Relaxed surfaces of NbNa2I6 (P321)

Miller indices refer to the conventional cell with roughly a = 13.0 Å, c = 6.7 Å. A slab's termination, or an adsorbate's site, needn't be the most stable one. Unless it was free, the lattice is the bulk crystal's, which may come from another functional.

A (10-10) slab (18 I, 6 Na and 3 Nb atoms, net moment 3 μB), relaxed in r2SCAN+rVV10 with the first 9 atoms held:
27
Lattice="6.9009 0 0 0 13.0545 0 0 0 26.8368" pbc="T T F"
I 5.188 6.733 11.948
I 5.255 11.13 12.186
I 5.263 2.065 12.376
Nb 0 0.044 13.418
Na 0 4.525 13.418
Na 3.45 8.917 13.418
I 1.638 2.065 14.461
I 1.646 11.13 14.65
I 1.713 6.733 14.888
I 1.938 6.094 7.374
I 5.368 7.91 7.863
I 5.274 4.157 8.839
Nb 3.641 6.329 9.385
Na 3.26 2.165 10.059
I 2.446 8.774 10.355
Na 6.404 9.05 10.394
I 1.963 4.696 11.017
I 1.553 12.881 11.12
I 5.348 12.881 15.717
I 4.938 4.696 15.82
Na 0.497 9.05 16.443
I 4.455 8.774 16.482
Na 3.641 2.165 16.778
Nb 3.26 6.329 17.452
I 1.627 4.157 17.998
I 1.532 7.91 18.974
I 4.963 6.094 19.463

A (11-21) slab (54 I, 18 Na and 9 Nb atoms, net moment 9 μB), relaxed in r2SCAN+rVV10 with the first 46 atoms held:
81
Lattice="14.6572 0 0 2.5746 14.54 0 0 0 31.9301" pbc="T T F"
I 14.761 13.228 11.955
I 8.87 8.522 12.134
I 3.437 3.753 12.209
Nb 15.615 10.566 12.295
Nb 3.998 1.008 12.443
I 10.525 2.931 12.541
I 1.909 7.925 12.679
I 7.238 12.813 12.731
I 1.374 0.572 13.418
I 13.126 9.946 13.489
I 7.234 5.234 13.703
I 5.747 8.996 14.358
I 14.478 4.315 14.593
I 11.312 13.631 14.552
Nb 8.16 7.661 14.753
I 16.616 11.223 14.819
I 10.717 6.591 15.032
I 4.864 1.426 15.071
Na 11.565 3.58 15.417
Na 2.914 8.358 15.585
Na 8.402 13.01 15.602
I 12.218 0.542 15.746
I 9.203 10.025 15.947
I 3.325 5.344 16.115
Na 3.046 13.93 16.154
Na 6.164 3.992 16.375
Na 12.127 9.09 16.376
I 8.947 2.536 16.68
I 14.856 7.602 16.933
I 5.631 12.371 16.859
Nb 12.376 14.414 17.019
Nb 15.416 4.857 17.168
I 7.286 6.779 17.266
I 13.327 11.774 17.404
I 1.424 2.122 17.456
I 12.792 4.421 18.142
I 9.887 13.795 18.213
I 3.995 9.082 18.428
I 2.508 12.845 19.082
I 5.498 2.94 19.277
I 11.239 8.164 19.317
I 10.802 0.531 19.543
Nb 4.921 11.51 19.478
I 1.625 5.275 19.796
I 7.478 10.44 19.756
Na 8.326 7.428 20.142
I 12.179 4.618 7.49
I 10.385 1.344 8.97
I 8.907 5.12 9.557
I 14.53 9.802 9.825
I 3.096 0.496 9.859
Nb 11.362 3.785 9.902
I 13.931 2.637 10.4
Na 2.739 14.247 10.699
Na 6.288 4.362 10.926
I 3.393 11.213 10.937
Na 11.733 8.994 10.991
I 12.408 6.074 11.261
I 6.594 1.411 11.377
Na 6.217 10.177 11.624
Na 9.459 0.208 11.746
Na 15.311 5.145 11.698
Na 2.688 2.355 20.267
Na 14.291 12.135 20.323
I 8.879 4.401 20.356
I 5.976 13.896 20.646
Na 11.665 3.36 20.773
I 14.718 9.128 20.769
Na 2.91 7.876 21.082
Na 8.904 12.946 21.113
I 5.633 6.368 21.318
I 11.572 11.395 21.621
Nb 6.561 3.703 21.856
Nb 12.159 8.584 21.995
I 4.076 10.695 21.986
I 7.541 1.121 22.171
I 12.846 5.89 22.201
I 9.593 8.164 22.911
I 4.086 3.071 22.956
I 7.637 4.529 24.149
I 13.153 9.136 24.417

A (11-20) slab (36 I, 12 Na and 6 Nb atoms, net moment 6 μB), relaxed in r2SCAN+rVV10 with the first 18 atoms held:
54
Lattice="6.9009 0 0 -0.0217 22.5466 0 0 0 25.8601" pbc="T T F"
I 4.942 2.486 11.676
I 5.273 9.982 11.65
I 1.616 12.485 11.665
I 1.9 19.969 11.653
Na 6.833 22.457 11.712
I 1.661 4.647 11.82
I 5.167 17.785 11.797
Na 0.024 7.293 11.945
Na 6.879 15.139 11.979
Na 3.459 11.274 13.881
I 1.606 1.024 14.177
Na 3.42 3.602 14.155
I 1.938 8.572 14.181
I 4.97 13.949 14.191
Na 3.429 18.953 14.156
I 5.233 21.486 14.183
I 5.196 6.166 14.334
I 1.691 16.328 14.351
I 4.962 2.621 7.716
I 5.307 10.16 7.671
I 1.596 12.279 7.678
I 1.907 19.79 7.694
Na 3.412 22.495 7.662
I 5.127 17.377 7.849
I 1.742 5.042 7.875
Na 3.522 7.651 7.874
Na 3.371 14.794 7.859
I 1.606 1.449 9.53
I 5.251 20.969 9.491
Nb 3.323 3.688 9.713
Nb -0.004 11.23 9.732
Nb 3.526 18.719 9.694
I 1.822 16.469 9.836
I 5.031 5.959 9.851
I 1.64 8.943 9.863
I 5.26 13.515 9.855
I 5.392 9.865 15.695
I 1.54 12.643 15.759
Nb 6.887 0.005 16.312
I 5.002 2.106 16.333
Nb 3.676 7.751 16.273
Nb 3.237 14.781 16.296
I 1.861 20.438 16.368
I 4.567 17.271 16.649
I 2.347 5.274 16.686
Na 6.33 4.687 16.908
Na 0.588 17.82 16.894
Na 6.865 11.223 17.985
I 1.467 1.426 18.07
I 5.4 21.152 18.08
I 2.165 9.07 18.15
I 4.792 13.498 18.166
I 5.425 7.104 18.39
I 1.52 15.445 18.423

A (21-30) slab (54 I, 18 Na and 9 Nb atoms, net moment 9 μB), relaxed in r2SCAN+rVV10 with the first 44 atoms held:
81
Lattice="6.9009 0 0 -0.0217 34.4967 0 0 0 30.418" pbc="T T F"
I 5.188 6.846 11.799
I 4.957 29.376 12.085
I 5.196 18.056 12.241
Nb 3.317 27.095 12.423
Na 0 4.281 12.474
Na 3.42 15.503 12.546
I 1.683 24.817 12.644
I 1.638 1.616 12.663
I 1.606 12.975 13.051
I 5.273 33.65 13.118
I 5.218 21.926 13.166
I 5.255 10.929 13.448
Nb 3.562 19.72 13.811
Na 3.45 8.436 13.897
Na 0.024 31.065 13.912
I 1.909 17.505 14.348
I 1.661 28.443 14.285
I 4.942 26.293 14.549
I 1.713 5.894 14.58
I 4.992 3.527 14.87
I 5.263 14.642 14.92
Na 3.481 0.842 15.067
Na 6.855 23.769 15.069
Nb 0 12.392 15.251
I 1.922 21.315 15.476
I 1.646 10.13 15.779
I 1.938 32.74 15.869
I 5.188 19.197 16.028
I 4.979 7.229 16.314
I 5.196 30.406 16.47
Nb 3.338 4.949 16.653
Na 0 16.631 16.703
Na 3.42 27.854 16.775
I 1.705 2.671 16.873
I 1.638 13.966 16.893
I 5.295 11.504 17.347
I 1.606 25.326 17.28
I 5.218 34.277 17.395
I 5.255 23.279 17.677
Nb 3.562 32.071 18.04
Na 0.046 8.919 18.141
Na 3.45 20.787 18.126
I 1.683 6.296 18.514
I 1.909 29.855 18.577
I 1.949 7.746 7.258
I 5.28 5.429 8.024
I 5.381 9.295 8.326
Na 3.296 3.124 8.57
I 1.58 0.607 8.779
Nb 3.646 7.302 9.241
I 5.27 33.045 9.201
Na 3.447 30.617 9.797
I 1.962 5.239 10.25
I 1.711 28.031 10.349
I 4.972 25.691 10.644
I 5.269 2.261 10.72
Nb 0.003 0.013 11.003
I 2.456 9.299 10.952
Na 3.452 23.022 10.991
Na 6.418 9.541 11.094
I 1.944 20.369 11.628
I 1.635 32.28 11.566
I 4.917 4.124 18.797
I 1.635 18.196 18.923
Na 0.002 1.602 19.143
Na 3.637 13.424 19.111
I 4.947 16.079 19.08
I 5.214 26.995 19.09
Nb 6.863 24.767 19.545
I 1.97 33.68 19.713
I 1.791 22.635 20.026
I 5.159 31.559 20.287
Na 6.828 28.97 20.703
I 1.67 14.781 21.024
I 4.487 19.671 20.964
Na 0.549 20.14 21.078
I 1.605 26.379 21.126
Nb 3.26 17.072 21.156
I 5.33 23.864 21.548
I 4.961 16.22 22.999
I 1.516 18.108 23.064

A (11-22) slab (72 I, 24 Na and 12 Nb atoms, net moment 12 μB), relaxed in r2SCAN+rVV10 with the first 48 atoms held:
108
Lattice="14.6572 0 0 -0.2087 22.5456 0 0 0 28.8791" pbc="T T F"
Na 12.631 0.043 11.794
Na 12.306 7.72 11.902
Na 12.229 14.915 11.881
I 0.485 13.824 12.06
I 7.898 12.551 12.174
I 7.852 4.712 12.28
I 0.557 6.577 12.329
I 0.597 21.321 12.347
I 7.976 20.036 12.425
Nb 10.475 3.76 12.764
Nb 3.219 0.061 12.878
Nb 10.466 18.803 12.965
I 5.776 1.069 13.334
I 13.042 2.72 13.276
I 13.106 10.258 13.51
I 5.528 16.372 13.504
I 12.882 17.483 13.535
I 5.862 8.618 13.635
Na 1.373 11.255 13.765
Na 1.224 3.935 13.924
Na 1.136 18.636 13.942
I 11.141 6.069 14.259
I 4.101 12.762 14.267
I 11.417 21.098 14.325
I 3.72 20.291 14.374
I 11.189 13.611 14.526
I 4.007 5.258 14.602
Na 6.817 11.328 14.84
Na 6.624 3.653 14.928
Na 6.492 19.004 14.949
I 9.537 2.563 15.107
I 2.293 1.29 15.221
I 2.038 15.996 15.326
I 9.65 10.06 15.394
I 9.401 17.862 15.375
I 2.371 8.774 15.472
Nb 4.662 15.045 15.81
Nb 12.063 11.346 15.925
Nb 4.861 7.542 16.011
I 7.229 14.005 16.323
I -0.037 12.354 16.381
I 14.58 5.11 16.55
I 7.277 6.222 16.582
I 7.293 21.542 16.557
I 0.048 19.902 16.682
Na 10.217 22.539 16.812
Na 10.188 7.375 16.988
Na 10.067 15.219 16.971
I 2.599 8.554 7.507
I 9.98 10.21 7.483
I 2.514 16.264 7.51
Na 12.871 11.349 7.995
I 0.885 12.791 8.19
I 8.03 13.572 8.369
I 0.7 5.226 8.541
Na 3.554 11.316 8.777
Na 3.275 3.767 9.039
I 13.74 8.699 9.344
I 6.398 10.035 9.266
I 13.587 16.142 9.305
Nb 8.88 11.354 9.777
Nb 1.487 15.204 9.756
Nb 1.598 7.53 9.886
I 11.397 12.401 10.4
I 3.987 13.914 10.369
I 11.316 5.02 10.457
I 4.116 6.256 10.454
I 4.038 21.575 10.451
I 11.46 19.808 10.581
Na 6.809 15.117 10.881
Na 7.004 22.493 10.945
Na 6.967 7.454 10.978
I 9.907 1.425 11.188
I 9.54 9.078 11.348
I 2.526 9.779 11.28
I 2.224 17.381 11.261
I 2.275 2.337 11.456
I 9.571 16.501 11.572
I 13.084 1.549 17.174
I 5.434 17.356 17.327
I 12.787 9.02 17.41
I 5.753 9.759 17.396
I 12.843 16.521 17.629
I 6.098 2.395 17.689
Na 1.033 0.084 17.888
Na 0.877 7.652 17.987
Na 0.853 14.995 17.973
I 3.77 13.86 18.167
I 11.044 19.932 18.152
I 10.955 4.685 18.334
I 11.142 12.517 18.271
I 3.782 21.548 18.275
I 3.757 6.543 18.452
Nb 13.523 3.795 18.886
Nb 6.332 22.474 19.046
Nb 13.451 18.919 19.063
I 1.539 2.725 19.349
Na 3.823 18.78 19.466
I 9.189 0.683 19.726
Na 4.339 3.769 19.693
I 1.131 17.442 19.956
I 14.168 6.098 20.327
I 6.744 19.999 20.373
I 14.322 21.123 20.427
Na 9.854 20.361 20.9
I 12.718 2.437 21.06
I 5.525 1.141 21.303
I 12.039 18.036 21.328

A (21-30) slab (54 I, 18 Na and 9 Nb atoms, net moment 9 μB), relaxed in r2SCAN+rVV10 with the first 39 atoms held:
81
Lattice="6.9009 0 0 -0.0217 34.4967 0 0 0 29.5523" pbc="T T F"
Nb 3.317 27.095 11.822
Na 0 4.281 11.872
Na 3.42 15.503 11.945
I 1.683 24.817 12.042
I 1.638 1.616 12.062
I 1.606 12.975 12.45
I 5.273 33.65 12.517
I 5.218 21.926 12.565
I 5.255 10.929 12.847
Nb 3.562 19.72 13.209
Na 3.45 8.436 13.295
Na 0.024 31.065 13.31
I 1.909 17.505 13.746
I 1.661 28.443 13.684
I 4.942 26.293 13.948
I 1.713 5.894 13.979
I 4.992 3.527 14.269
I 5.263 14.642 14.318
Na 3.481 0.842 14.466
Na 6.855 23.769 14.467
Nb 0 12.392 14.65
I 1.922 21.315 14.875
I 1.646 10.13 15.178
I 1.938 32.74 15.267
I 5.188 19.197 15.427
I 4.979 7.229 15.713
I 5.196 30.406 15.869
Nb 3.338 4.949 16.051
Na 0 16.631 16.102
Na 3.42 27.854 16.174
I 1.705 2.671 16.271
I 1.638 13.966 16.291
I 5.295 11.504 16.746
I 1.606 25.326 16.679
I 5.218 34.277 16.794
I 5.255 23.279 17.076
Nb 3.562 32.071 17.439
Na 0.046 8.919 17.54
Na 3.45 20.787 17.525
I 4.642 5.711 7.332
I 3.794 9.487 7.657
I 1.646 0.56 8.164
Na 3.113 3.191 8.18
I 5.32 33.065 8.595
I 1.256 5.479 9.09
Nb 3.25 7.363 9.142
Na 3.51 30.607 9.266
I 4.084 14.04 9.417
I 1.731 28.079 9.747
I 4.959 25.694 10.039
I 5.341 2.311 10.053
Na 6.31 12.4 10.326
Na 3.44 22.992 10.376
Nb 0.009 34.465 10.394
I 1.626 8.895 10.822
I 1.676 32.304 11.022
I 4.975 6.835 11.134
I 1.905 20.39 11.053
I 5.019 29.367 11.53
I 5.187 18.132 11.671
I 1.772 6.226 17.886
I 1.908 29.846 17.934
I 4.995 4.079 18.155
I 1.572 18.273 18.202
I 5.217 26.972 18.517
Na 0.008 1.605 18.561
Na 2.96 12.463 18.702
I 4.987 15.62 18.663
Nb 6.861 24.746 18.944
I 1.972 33.647 19.11
I 1.748 22.508 19.43
I 5.165 31.523 19.68
I 1.268 10.362 19.802
I 4.855 19.38 19.916
Nb 3.142 17.039 20.026
Na 6.874 28.946 20.098
I 1.606 14.827 20.443
I 1.627 26.323 20.532
Na 0.76 20.096 20.917
I 5.334 23.821 20.954
I 2.444 17.942 22.531

A (0001) slab (36 I, 12 Na and 6 Nb atoms, net moment 6 μB), relaxed in r2SCAN+rVV10 with the first 18 atoms held:
54
Lattice="12.9426 0 0 6.3589 11.2727 0 0 0 28.5924" pbc="T T F"
Na 8.447 0.045 12.6
Na 8.641 7.365 12.638
Nb 6.381 11.235 12.638
Na 15.112 3.937 12.676
I 17.284 10.23 14.248
I 13.039 2.285 14.282
I 11.027 6.201 14.347
I 14.963 6.583 14.311
I 12.639 9.813 14.334
I 8.303 10.017 14.274
I 8.366 2.534 14.565
I 4.422 2.683 14.587
I 6.507 6.046 14.552
Nb 12.875 7.539 15.969
Na 10.862 3.576 16.088
Na 4.349 7.654 16.065
Na 10.51 11.252 16.112
Nb 6.421 3.77 16.207
I 14.847 6.512 7.455
I 12.784 9.859 7.548
I 10.899 6.305 7.594
I 8.275 2.518 7.762
I 6.632 6.093 7.834
I 4.331 2.827 7.862
Nb 12.854 7.568 9.082
Na 4.242 0.01 9.217
Na 10.809 3.652 9.231
Na 17.166 7.556 9.19
Nb 6.427 3.817 9.383
I 12.926 5.271 10.798
I 10.861 8.681 10.809
I 14.812 8.696 10.796
I 10.928 1.051 10.97
I 1.924 1.25 11.006
I 6.492 8.99 10.971
I 6.19 1.541 11.081
I 8.521 4.677 11.065
I 4.6 5.158 11.103
I 12.934 5.244 17.673
I 10.915 8.632 17.698
I 14.845 8.681 17.667
I 1.916 1.163 17.842
I 6.461 8.994 17.848
I 11.017 1.098 17.869
I 8.529 4.684 17.908
I 4.582 5.117 17.91
I 6.196 1.488 17.952
Na 8.565 0.064 19.238
Na 2.147 3.794 19.294
Na 8.56 7.427 19.303
Nb 6.414 11.251 19.586
I 8.363 9.985 21.117
I 17.247 10.215 21.084
I 13.172 2.253 21.213
